Relaxed structures from a DFT study of these cases:
- the reaction Co* + PEt3(g) → Co(PEt3)* at a top Co atom (originally bonded to 5 Cl) on CoCl2(10-14)
- the reaction Co(PEt3)* + 2 Cl* → Co vacancy + CoCl2(PEt3)(g) at a top Co atom (originally bonded to 5 Cl) on CoCl2(10-14)
- the reaction Co* + 2 Cl* → Co vacancy + CoCl2(g) at a top Co atom (originally bonded to 5 Cl) on CoCl2(10-14)
- the reaction Co* + 2 Cl* + PEt3(g) → Co vacancy + CoCl2(PEt3)(g) at a top Co atom (originally bonded to 5 Cl) on CoCl2(10-14)
- the etch reaction CoCl2(s) + PEt3(g) → CoCl2(PEt3)(g) of bulk CoCl2 (R-3m)
- a top Co atom (originally bonded to 5 Cl) carrying 1 PEt3 on CoCl2(10-14)

They can include metastable forms and reference structures, such as a clean host or a free molecule. Learned potentials proposed many of the starting structures, and made any amorphous part.

A slab (C6Cl48Co24H15P, net moment 72 μB), relaxed in r2SCAN+rVV10 with the first 18 atoms held:
94
Lattice="12.6963 0 0 4.9352 11.6979 0 0 0 27.5" pbc="T T F"
Cl 12.586 0.162 6.004
Cl 2.826 2.115 6
Cl 5.766 4.064 6.002
Cl 8.706 6.013 6.003
Cl 11.646 7.96 6.004
Cl 14.584 9.909 6.005
Cl 7.898 0.851 6.411
Cl 10.836 2.801 6.411
Cl 13.774 4.753 6.413
Cl 4.016 6.702 6.414
Cl 6.955 8.65 6.414
Cl 9.894 10.598 6.411
Co 10.335 0.365 6.519
Co 13.272 2.317 6.518
Co 3.514 4.268 6.518
Co 6.454 6.216 6.52
Co 9.395 8.165 6.52
Co 12.332 10.114 6.519
Co 7.796 1.003 8.822
Co 10.731 2.953 8.819
Co 13.669 4.919 8.826
Co 3.906 6.865 8.843
Co 6.84 8.811 8.825
Co 9.794 10.754 8.819
Cl 10.197 0.569 8.857
Cl 5.413 1.409 8.872
Cl 13.136 2.53 8.852
Cl 8.348 3.355 8.874
Cl 3.376 4.484 8.857
Cl 11.283 5.304 8.867
Cl 6.307 6.431 8.858
Cl 14.231 7.274 8.905
Cl 9.248 8.374 8.853
Cl 4.453 9.211 8.907
Cl 12.199 10.32 8.857
Cl 7.411 11.158 8.866
Cl 0.043 0.007 11.27
Cl 7.73 1.1 11.266
Co 5.358 1.502 11.315
Cl 2.964 1.95 11.295
Cl 10.665 3.043 11.263
Co 8.286 3.438 11.32
Cl 5.884 3.888 11.303
Cl 13.6 5 11.267
Co 11.214 5.388 11.307
Cl 8.8 5.82 11.296
Cl 3.846 6.957 11.308
Cl 11.725 7.76 11.267
Cl 6.793 8.904 11.267
Cl 9.737 10.851 11.261
Co 7.364 11.254 11.308
Co 14.146 7.37 11.355
Co 4.4 9.321 11.357
Cl 14.72 9.708 11.502
Co 12.545 0.215 13.589
Co 2.813 2.123 13.632
Co 5.735 4.076 13.635
Co 8.665 6.015 13.632
Co 11.582 7.988 13.588
Cl 5.265 1.655 13.745
Cl 8.173 3.59 13.747
Cl 11.082 5.523 13.722
Cl 7.291 11.422 13.72
Cl 13.949 7.404 13.773
Cl 4.45 9.516 13.776
Cl 10.295 0.492 13.97
Co 14.586 9.896 14.024
Cl 12.215 10.164 13.983
Cl 13.269 2.324 14.208
Cl 3.487 4.275 14.177
Cl 6.417 6.221 14.191
Cl 9.346 8.16 14.184
H 3.692 7.163 15.431
H 8.143 0.311 16.114
P 14.872 9.588 16.367
C 3.62 7.18 16.518
H 4.5 10.081 16.548
H 14.16 7.33 16.618
H 16.22 11.519 16.724
H 3.638 6.145 16.863
H 4.512 7.678 16.903
H 12.562 9.677 16.924
C 15.038 7.871 16.981
C 16.316 10.482 17.058
C 8.277 0.028 17.158
C 13.429 10.223 17.305
H 9.121 0.597 17.553
H 7.384 0.333 17.704
H 14.97 7.893 18.074
H 13.553 9.941 18.356
C 16.483 10.404 18.571
H 16.598 9.373 18.911
H 4.678 10.952 18.881
H 15.63 10.838 19.095

A slab (C6Cl48Co24H15P, net moment 72 μB), relaxed in r2SCAN+rVV10 with the first 18 atoms held:
94
Lattice="12.6963 0 0 4.9352 11.6979 0 0 0 27.5" pbc="T T F"
Cl 12.586 0.162 6.004
Cl 2.826 2.115 6
Cl 5.766 4.064 6.002
Cl 8.706 6.013 6.003
Cl 11.646 7.96 6.004
Cl 14.584 9.909 6.005
Cl 7.898 0.851 6.411
Cl 10.836 2.801 6.411
Cl 13.774 4.753 6.413
Cl 4.016 6.702 6.414
Cl 6.955 8.65 6.414
Cl 9.894 10.598 6.411
Co 10.335 0.365 6.519
Co 13.272 2.317 6.518
Co 3.514 4.268 6.518
Co 6.454 6.216 6.52
Co 9.395 8.165 6.52
Co 12.332 10.114 6.519
Co 7.796 1.004 8.822
Co 10.731 2.953 8.819
Co 13.669 4.918 8.827
Co 3.907 6.864 8.844
Co 6.841 8.81 8.825
Co 9.796 10.753 8.819
Cl 10.197 0.568 8.857
Cl 5.414 1.409 8.872
Cl 13.136 2.53 8.852
Cl 8.348 3.356 8.874
Cl 3.375 4.483 8.856
Cl 11.283 5.305 8.867
Cl 6.308 6.428 8.857
Cl 14.23 7.273 8.906
Cl 9.25 8.373 8.852
Cl 4.452 9.21 8.903
Cl 12.201 10.32 8.856
Cl 7.413 11.159 8.866
Cl 0.045 0.008 11.263
Cl 7.731 1.099 11.266
Co 5.358 1.502 11.314
Cl 2.964 1.949 11.295
Cl 10.665 3.043 11.262
Co 8.286 3.439 11.319
Cl 5.883 3.887 11.304
Cl 13.601 4.999 11.268
Co 11.214 5.387 11.308
Cl 8.799 5.821 11.297
Cl 3.847 6.956 11.307
Cl 11.726 7.759 11.265
Cl 6.794 8.903 11.264
Cl 9.739 10.851 11.261
Co 7.366 11.252 11.307
Co 14.146 7.367 11.356
Co 4.4 9.323 11.35
Cl 14.718 9.706 11.496
Co 12.556 0.222 13.58
Co 2.826 2.129 13.63
Co 5.748 4.083 13.636
Co 8.675 6.022 13.632
Co 11.591 7.999 13.584
Cl 5.267 1.654 13.744
Cl 8.174 3.59 13.746
Cl 11.083 5.524 13.722
Cl 7.29 11.422 13.718
Cl 13.95 7.406 13.777
Cl 4.449 9.517 13.767
Cl 10.304 0.501 13.954
Co 14.595 9.903 14.011
Cl 12.223 10.174 13.969
Cl 13.281 2.332 14.199
Cl 3.501 4.281 14.18
Cl 6.429 6.229 14.191
Cl 9.358 8.167 14.185
H 3.662 7.155 15.443
H 8.121 0.329 16.059
P 14.874 9.622 16.358
C 3.61 7.206 16.53
H 4.505 10.112 16.539
H 14.152 7.371 16.648
H 16.226 11.554 16.692
H 3.633 6.183 16.907
H 4.509 7.714 16.883
H 12.566 9.715 16.922
C 15.037 7.912 16.994
C 16.32 10.522 17.04
C 8.275 0.073 17.107
C 13.434 10.272 17.287
H 9.123 0.654 17.472
H 7.39 0.39 17.661
H 14.98 7.951 18.087
H 13.562 10.015 18.343
C 16.481 10.464 18.555
H 16.6 9.439 18.909
H 4.672 11.022 18.862
H 15.624 10.901 19.069

A slab (C6Cl48Co24H15P, net moment 72 μB), relaxed in r2SCAN+rVV10 with the first 18 atoms held:
94
Lattice="12.6963 0 0 4.9352 11.6979 0 0 0 27.5" pbc="T T F"
Cl 12.586 0.162 6.004
Cl 2.826 2.115 6
Cl 5.766 4.064 6.002
Cl 8.706 6.013 6.003
Cl 11.646 7.96 6.004
Cl 14.584 9.909 6.005
Cl 7.898 0.851 6.411
Cl 10.836 2.801 6.411
Cl 13.774 4.753 6.413
Cl 4.016 6.702 6.414
Cl 6.955 8.65 6.414
Cl 9.894 10.598 6.411
Co 10.335 0.365 6.519
Co 13.272 2.317 6.518
Co 3.514 4.268 6.518
Co 6.454 6.216 6.52
Co 9.395 8.165 6.52
Co 12.332 10.114 6.519
Co 7.795 1.005 8.821
Co 10.731 2.955 8.818
Co 13.669 4.92 8.827
Co 3.906 6.865 8.843
Co 6.841 8.812 8.825
Co 9.795 10.755 8.818
Cl 10.196 0.57 8.857
Cl 5.413 1.41 8.871
Cl 13.137 2.533 8.852
Cl 8.347 3.357 8.874
Cl 3.375 4.484 8.857
Cl 11.284 5.306 8.868
Cl 6.307 6.43 8.858
Cl 14.23 7.274 8.906
Cl 9.248 8.375 8.853
Cl 4.453 9.211 8.903
Cl 12.199 10.321 8.856
Cl 7.413 11.16 8.864
Cl 0.044 0.012 11.262
Cl 7.73 1.102 11.265
Co 5.358 1.503 11.316
Cl 2.964 1.953 11.295
Cl 10.664 3.046 11.262
Co 8.285 3.442 11.319
Cl 5.882 3.889 11.303
Cl 13.6 5.002 11.27
Co 11.214 5.39 11.309
Cl 8.8 5.823 11.296
Cl 3.847 6.958 11.307
Cl 11.726 7.762 11.27
Cl 6.792 8.907 11.264
Cl 9.737 10.853 11.26
Co 7.365 11.257 11.305
Co 14.147 7.371 11.359
Co 4.399 9.324 11.351
Cl 14.718 9.707 11.496
Co 12.545 0.222 13.58
Co 2.819 2.127 13.632
Co 5.739 4.081 13.636
Co 8.669 6.02 13.633
Co 11.587 7.995 13.591
Cl 5.266 1.657 13.745
Cl 8.173 3.593 13.746
Cl 11.083 5.525 13.723
Cl 7.29 11.424 13.715
Cl 13.951 7.411 13.783
Cl 4.452 9.523 13.768
Cl 10.293 0.503 13.943
Co 14.589 9.906 14.016
Cl 12.217 10.171 13.983
Cl 13.274 2.326 14.209
Cl 3.492 4.28 14.18
Cl 6.421 6.228 14.189
Cl 9.351 8.165 14.185
H 3.668 7.157 15.429
H 8.118 0.326 16.081
P 14.893 9.632 16.362
C 3.646 7.225 16.516
H 4.521 10.142 16.516
H 14.19 7.38 16.681
H 16.232 11.578 16.66
H 4.55 7.746 16.835
H 3.689 6.208 16.909
C 15.079 7.928 17.004
H 12.59 9.71 16.952
C 16.338 10.551 17.021
C 8.288 0.072 17.127
C 13.458 10.273 17.306
H 9.138 0.659 17.48
H 7.409 0.385 17.694
H 15.047 7.973 18.097
H 13.601 10.018 18.361
C 16.517 10.516 18.534
H 4.703 11.09 18.821
H 16.655 9.498 18.902
H 15.66 10.949 19.053

A slab (C6Cl48Co24H15P, net moment 70 μB), relaxed in r2SCAN+rVV10 with the first 18 atoms held:
94
Lattice="12.6963 0 0 4.9352 11.6979 0 0 0 27.5" pbc="T T F"
Cl 12.586 0.162 6.004
Cl 2.826 2.115 6
Cl 5.766 4.064 6.002
Cl 8.706 6.013 6.003
Cl 11.646 7.96 6.004
Cl 14.584 9.909 6.005
Cl 7.898 0.851 6.411
Cl 10.836 2.801 6.411
Cl 13.774 4.753 6.413
Cl 4.016 6.702 6.414
Cl 6.955 8.65 6.414
Cl 9.894 10.598 6.411
Co 10.335 0.365 6.519
Co 13.272 2.317 6.518
Co 3.514 4.268 6.518
Co 6.454 6.216 6.52
Co 9.395 8.165 6.52
Co 12.332 10.114 6.519
Co 7.794 1.008 8.823
Co 10.732 2.953 8.822
Co 13.668 4.922 8.825
Co 3.907 6.863 8.839
Co 6.843 8.813 8.823
Co 9.795 10.756 8.82
Cl 10.195 0.569 8.858
Cl 5.413 1.411 8.875
Cl 13.137 2.532 8.852
Cl 8.349 3.359 8.874
Cl 3.373 4.483 8.856
Cl 11.284 5.305 8.868
Cl 6.308 6.43 8.856
Cl 14.23 7.28 8.903
Cl 9.251 8.375 8.852
Cl 4.449 9.213 8.895
Cl 12.2 10.324 8.858
Cl 7.413 11.161 8.864
Cl 11.738 7.758 11.249
Cl 0.04 0 11.254
Cl 7.731 1.106 11.266
Co 5.36 1.501 11.322
Cl 2.961 1.946 11.299
Cl 10.666 3.046 11.267
Co 8.285 3.446 11.32
Cl 5.88 3.89 11.309
Cl 13.606 5 11.269
Co 11.221 5.388 11.313
Cl 8.806 5.827 11.3
Cl 3.845 6.957 11.293
Cl 6.797 8.902 11.258
Co 4.399 9.321 11.333
Cl 9.735 10.852 11.264
Co 7.362 11.251 11.307
Co 14.151 7.368 11.352
Cl 14.71 9.725 11.546
Co 12.56 0.209 13.571
Co 2.813 2.139 13.632
Co 5.752 4.087 13.642
Co 8.687 6.041 13.635
Co 11.608 8.025 13.562
Cl 5.258 1.658 13.747
Cl 8.181 3.599 13.745
Cl 11.098 5.548 13.727
Cl 4.432 9.466 13.736
Cl 7.269 11.421 13.727
Cl 13.995 7.438 13.766
Cl 10.315 0.424 13.945
Co 14.682 9.806 13.932
Cl 12.284 10.168 13.902
Cl 13.264 2.341 14.176
Cl 3.502 4.288 14.188
Cl 6.437 6.234 14.198
Cl 9.367 8.191 14.171
H 3.546 7.198 15.428
P 14.814 9.793 16.134
H 4.453 10.357 16.229
H 13.091 11.426 16.299
C 3.491 7.364 16.502
H 11.851 9.193 16.472
H 11.182 0.036 16.565
H 14.034 7.576 16.582
H 4.398 7.893 16.801
C 16.279 10.68 16.805
C 14.925 8.129 16.888
H 3.497 6.386 16.985
C 13.409 10.629 16.975
C 12.232 9.73 17.34
H 11.412 10.336 17.728
H 13.811 11.108 17.872
H 14.859 8.263 17.973
H 12.503 9.003 18.107
C 16.536 10.49 18.297
H 4.11 9.461 18.534
H 17.364 11.128 18.609
H 15.67 10.759 18.905

A slab (C6Cl48Co24H15P, net moment 70 μB), relaxed in r2SCAN+rVV10 with the first 18 atoms held:
94
Lattice="12.6963 0 0 4.9352 11.6979 0 0 0 27.5" pbc="T T F"
Cl 12.586 0.162 6.004
Cl 2.826 2.115 6
Cl 5.766 4.064 6.002
Cl 8.706 6.013 6.003
Cl 11.646 7.96 6.004
Cl 14.584 9.909 6.005
Cl 7.898 0.851 6.411
Cl 10.836 2.801 6.411
Cl 13.774 4.753 6.413
Cl 4.016 6.702 6.414
Cl 6.955 8.65 6.414
Cl 9.894 10.598 6.411
Co 10.335 0.365 6.519
Co 13.272 2.317 6.518
Co 3.514 4.268 6.518
Co 6.454 6.216 6.52
Co 9.395 8.165 6.52
Co 12.332 10.114 6.519
Co 7.796 1.008 8.824
Co 10.734 2.952 8.823
Co 13.671 4.922 8.828
Co 3.908 6.863 8.839
Co 6.842 8.812 8.822
Co 9.794 10.757 8.817
Cl 10.196 0.57 8.858
Cl 5.416 1.414 8.875
Cl 13.14 2.533 8.854
Cl 8.353 3.359 8.878
Cl 3.374 4.483 8.856
Cl 11.287 5.301 8.871
Cl 6.308 6.427 8.856
Cl 14.228 7.279 8.899
Cl 9.249 8.373 8.851
Cl 4.45 9.211 8.9
Cl 12.198 10.323 8.857
Cl 7.414 11.161 8.859
Cl 11.736 7.755 11.243
Cl 7.732 1.105 11.268
Co 5.36 1.501 11.321
Cl 2.964 1.944 11.3
Cl 10.672 3.045 11.272
Co 8.288 3.442 11.323
Cl 5.884 3.888 11.312
Cl 13.611 5.012 11.277
Co 11.225 5.386 11.316
Cl 8.809 5.819 11.304
Cl 3.84 6.956 11.292
Co 14.153 7.385 11.346
Cl 6.802 8.899 11.254
Co 4.401 9.314 11.348
Cl 9.733 10.852 11.256
Co 7.364 11.247 11.303
Cl 4.982 11.692 11.252
Cl 14.703 9.739 11.536
Co 11.553 8.016 13.55
Co 12.576 0.157 13.573
Co 2.796 2.125 13.633
Co 5.729 4.067 13.646
Co 8.661 6.018 13.638
Cl 11.101 5.559 13.735
Cl 4.443 9.446 13.733
Cl 7.287 11.411 13.728
Cl 5.258 1.654 13.75
Cl 8.184 3.586 13.752
Cl 13.997 7.508 13.772
Cl 12.152 10.185 13.843
Cl 10.324 0.371 13.944
Co 14.565 9.84 13.921
Cl 13.243 2.311 14.161
Cl 3.479 4.272 14.191
Cl 6.414 6.208 14.202
Cl 9.315 8.171 14.167
H 7.924 0.659 15.586
P 14.496 9.782 16.119
H 3.691 8.334 16.231
H 12.293 8.856 16.224
H 4.631 10.758 16.177
H 13.527 7.641 16.507
C 7.946 0.356 16.632
H 10.103 0.325 16.721
C 13.209 8.65 16.782
H 12.022 11.404 16.802
C 16.041 9.142 16.88
C 14.201 11.372 16.977
C 4.443 10.183 17.084
H 7.822 1.25 17.246
H 5.379 9.692 17.354
H 15.772 8.689 17.839
H 16.882 10.885 17.877
H 14.271 11.16 18.049
C 12.945 8.748 18.282
H 12.234 7.976 18.579
H 12.517 9.713 18.553
H 13.85 8.601 18.874

A slab (C6Cl48Co24H15P, net moment 70 μB), relaxed in r2SCAN+rVV10 with the first 18 atoms held:
94
Lattice="12.6963 0 0 4.9352 11.6979 0 0 0 27.5" pbc="T T F"
Cl 12.586 0.162 6.004
Cl 2.826 2.115 6
Cl 5.766 4.064 6.002
Cl 8.706 6.013 6.003
Cl 11.646 7.96 6.004
Cl 14.584 9.909 6.005
Cl 7.898 0.851 6.411
Cl 10.836 2.801 6.411
Cl 13.774 4.753 6.413
Cl 4.016 6.702 6.414
Cl 6.955 8.65 6.414
Cl 9.894 10.598 6.411
Co 10.335 0.365 6.519
Co 13.272 2.317 6.518
Co 3.514 4.268 6.518
Co 6.454 6.216 6.52
Co 9.395 8.165 6.52
Co 12.332 10.114 6.519
Co 7.794 1.006 8.827
Co 10.73 2.953 8.823
Co 13.664 4.92 8.82
Co 3.909 6.863 8.836
Co 6.842 8.815 8.823
Co 9.795 10.756 8.823
Cl 10.196 0.569 8.859
Cl 5.413 1.412 8.879
Cl 13.134 2.531 8.852
Cl 8.346 3.356 8.878
Cl 3.373 4.482 8.854
Cl 11.277 5.304 8.869
Cl 6.31 6.429 8.856
Cl 14.227 7.277 8.893
Cl 9.248 8.375 8.853
Cl 4.451 9.215 8.896
Cl 12.199 10.323 8.859
Cl 7.418 11.163 8.868
Cl 7.731 1.103 11.274
Co 5.359 1.502 11.327
Cl 2.961 1.949 11.302
Cl 10.663 3.046 11.27
Co 8.283 3.443 11.326
Cl 5.882 3.891 11.316
Cl 13.599 4.992 11.256
Co 11.217 5.39 11.314
Cl 8.803 5.823 11.303
Cl 3.851 6.955 11.283
Co 14.154 7.361 11.331
Cl 11.738 7.763 11.267
Cl 6.796 8.904 11.26
Co 4.397 9.32 11.339
Cl 9.737 10.853 11.271
Co 7.363 11.253 11.312
Cl 4.976 11.694 11.256
Cl 14.705 9.717 11.562
Co 12.559 0.206 13.572
Co 2.802 2.142 13.637
Co 8.672 6.037 13.637
Co 11.602 7.992 13.588
Co 5.745 4.082 13.652
Cl 11.091 5.542 13.736
Cl 14.017 7.369 13.726
Cl 7.269 11.427 13.732
Cl 5.253 1.661 13.751
Cl 8.179 3.6 13.753
Cl 4.441 9.462 13.75
Cl 10.329 0.368 13.966
Co 14.684 9.715 13.966
Cl 12.314 10.105 14.049
Cl 13.254 2.348 14.166
Cl 3.497 4.289 14.207
Cl 6.424 6.23 14.211
Cl 9.346 8.189 14.154
H 15.654 7.157 15.888
H 12.092 7.816 15.936
P 14.884 9.413 16.147
H 4.274 8.264 16.155
H 9.246 0.604 16.443
H 16.491 11.152 16.433
C 15.979 7.986 16.52
H 13.316 6.929 16.833
C 12.643 7.786 16.878
H 12.695 9.944 16.948
C 15.652 10.815 17.046
C 13.366 9.103 17.13
C 9.765 0.274 17.342
H 10.325 1.125 17.731
H 11.91 7.604 17.665
C 3.348 7.555 17.983
H 16.071 10.416 17.974
H 4.053 6.728 18.083
H 13.957 11.692 18.089
H 13.685 9.166 18.177
H 15.079 7.21 18.353
H 3.693 8.357 18.637

A slab (C6Cl48Co24H15P, net moment 72 μB), relaxed in r2SCAN+rVV10 with the first 18 atoms held:
94
Lattice="12.6963 0 0 4.9352 11.6979 0 0 0 27.5" pbc="T T F"
Cl 12.586 0.162 6.004
Cl 2.826 2.115 6
Cl 5.766 4.064 6.002
Cl 8.706 6.013 6.003
Cl 11.646 7.96 6.004
Cl 14.584 9.909 6.005
Cl 7.898 0.851 6.411
Cl 10.836 2.801 6.411
Cl 13.774 4.753 6.413
Cl 4.016 6.702 6.414
Cl 6.955 8.65 6.414
Cl 9.894 10.598 6.411
Co 10.335 0.365 6.519
Co 13.272 2.317 6.518
Co 3.514 4.268 6.518
Co 6.454 6.216 6.52
Co 9.395 8.165 6.52
Co 12.332 10.114 6.519
Co 7.795 1.006 8.823
Co 10.732 2.954 8.821
Co 13.667 4.92 8.824
Co 3.909 6.861 8.841
Co 6.841 8.815 8.823
Co 9.796 10.753 8.822
Cl 10.196 0.569 8.857
Cl 5.415 1.408 8.876
Cl 13.137 2.532 8.852
Cl 8.347 3.356 8.876
Cl 3.374 4.482 8.856
Cl 11.284 5.307 8.869
Cl 6.309 6.429 8.857
Cl 14.231 7.273 8.899
Cl 9.25 8.374 8.853
Cl 4.452 9.21 8.894
Cl 12.2 10.322 8.857
Cl 7.415 11.162 8.867
Cl 0.039 0.007 11.265
Cl 7.734 1.1 11.269
Co 5.361 1.498 11.323
Cl 2.965 1.949 11.301
Cl 10.664 3.046 11.264
Co 8.283 3.445 11.321
Cl 5.882 3.885 11.311
Cl 13.602 5 11.266
Co 11.217 5.39 11.313
Cl 8.803 5.824 11.303
Cl 3.847 6.957 11.296
Co 14.151 7.367 11.348
Cl 11.735 7.764 11.273
Cl 6.792 8.907 11.261
Co 4.395 9.325 11.337
Cl 9.736 10.85 11.266
Co 7.361 11.255 11.31
Cl 14.71 9.713 11.482
Co 12.564 0.227 13.583
Co 2.822 2.138 13.637
Co 5.754 4.083 13.646
Co 8.677 6.029 13.638
Co 11.599 7.998 13.593
Cl 5.264 1.653 13.749
Cl 11.092 5.533 13.73
Cl 7.275 11.426 13.728
Cl 8.178 3.592 13.752
Cl 13.981 7.413 13.766
Cl 4.433 9.499 13.752
Cl 10.326 0.498 13.99
Co 14.629 9.865 13.987
Cl 12.234 10.152 14.036
Cl 13.279 2.352 14.188
Cl 3.509 4.285 14.195
Cl 6.43 6.233 14.196
Cl 9.357 8.175 14.18
H 3.604 7.236 15.533
H 8.077 0.447 16.002
P 14.827 9.748 16.37
H 4.462 10.22 16.528
C 3.54 7.319 16.618
H 14.082 7.51 16.707
H 16.197 11.671 16.68
H 12.524 9.866 16.947
H 3.551 6.307 17.025
H 4.441 7.829 16.966
C 16.285 10.641 17.036
C 8.239 0.228 17.057
C 14.969 8.051 17.051
C 13.395 10.433 17.286
H 9.093 0.818 17.394
H 7.361 0.566 17.61
H 14.9 8.112 18.142
H 13.532 10.211 18.349
C 16.464 10.596 18.549
H 17.357 11.152 18.839
H 16.582 9.574 18.912
H 15.616 11.043 19.069

A molecule (C6Cl2CoH15P, net moment 3 μB), relaxed in r2SCAN+rVV10:
25
C6Cl2CoH15P
Co -0.698 -1.613 2.077
Cl 0.93 -2.841 2.683
Cl -2.717 -1.048 2.535
P -0.231 -0.21 0.315
C 1.468 -0.308 -0.352
C 1.774 -1.667 -0.976
C -1.357 -0.467 -1.105
C -1.128 0.441 -2.31
C -0.462 1.538 0.8
C 0.271 1.886 2.094
H 2.138 -0.123 0.491
H 1.615 0.505 -1.069
H 2.814 -1.71 -1.299
H 1.612 -2.47 -0.255
H 1.147 -1.857 -1.849
H -1.272 -1.519 -1.388
H -2.365 -0.345 -0.698
H -1.246 1.493 -2.05
H -1.85 0.213 -3.095
H -0.131 0.307 -2.732
H -0.136 2.181 -0.022
H -1.539 1.677 0.924
H -0.102 1.285 2.925
H 1.345 1.716 2.01
H 0.119 2.936 2.346

A molecule (C6Cl2CoH15P, net moment 3 μB), relaxed in r2SCAN+rVV10:
25
C6Cl2CoH15P
Co -1.02 -2.617 -0.98
Cl -0.606 -2.48 -3.083
Cl -1.632 -3.911 0.592
P -0.432 -0.503 -0.277
C -1.427 0.773 -1.132
C -1.151 2.235 -0.796
C -0.579 -0.226 1.532
C 0.306 0.852 2.151
C 1.304 -0.154 -0.727
C 2.253 -1.238 -0.22
H -2.473 0.523 -0.935
H -1.268 0.573 -2.196
H -1.743 2.883 -1.443
H -1.42 2.468 0.234
H -0.102 2.496 -0.941
H -1.639 -0.022 1.711
H -0.387 -1.195 1.999
H 0.148 1.831 1.7
H 0.094 0.939 3.218
H 1.363 0.606 2.049
H 1.592 0.832 -0.354
H 1.322 -0.115 -1.82
H 2.008 -2.205 -0.662
H 2.204 -1.346 0.865
H 3.284 -0.999 -0.484

A molecule (C6Cl2CoH15P, net moment 1 μB), relaxed in r2SCAN+rVV10:
25
C6Cl2CoH15P
Co -1.805 -1.809 -0.492
Cl -2.774 -0.937 -2.155
Cl -1.449 -3.083 1.144
P -0.388 -0.267 -0.198
C 0.514 0.179 -1.724
C 1.559 1.281 -1.572
C -1.222 1.265 0.345
C -2.144 1.044 1.542
C 0.895 -0.583 1.064
C 1.868 -1.689 0.671
H 0.967 -0.743 -2.1
H -0.258 0.451 -2.447
H 2.343 1.006 -0.865
H 2.038 1.474 -2.533
H 1.112 2.217 -1.235
H -0.455 2.012 0.572
H -1.791 1.62 -0.518
H -2.614 1.982 1.837
H -1.601 0.656 2.405
H -2.931 0.33 1.296
H 1.418 0.361 1.247
H 0.365 -0.851 1.98
H 2.443 -1.425 -0.218
H 2.576 -1.873 1.48
H 1.335 -2.619 0.475

A molecule (C6Cl2CoH15P, net moment 1 μB), relaxed in r2SCAN+rVV10:
25
C6Cl2CoH15P
Co -1.044 -2.539 -0.778
Cl -0.194 -2.646 -2.708
Cl -2.269 -2.988 0.875
P -0.403 -0.593 -0.255
C -1.55 0.598 -1.038
C -1.345 2.081 -0.739
C -0.392 -0.268 1.551
C 0.475 0.889 2.043
C 1.264 -0.161 -0.855
C 2.326 -1.147 -0.378
H -2.553 0.277 -0.743
H -1.467 0.395 -2.109
H -2.038 2.675 -1.337
H -1.54 2.31 0.308
H -0.335 2.412 -0.98
H -1.441 -0.138 1.83
H -0.086 -1.204 2.022
H 0.212 1.838 1.579
H 0.353 1.003 3.121
H 1.532 0.707 1.853
H 1.494 0.858 -0.531
H 1.204 -0.161 -1.945
H 2.128 -2.142 -0.779
H 2.355 -1.22 0.71
H 3.315 -0.835 -0.717
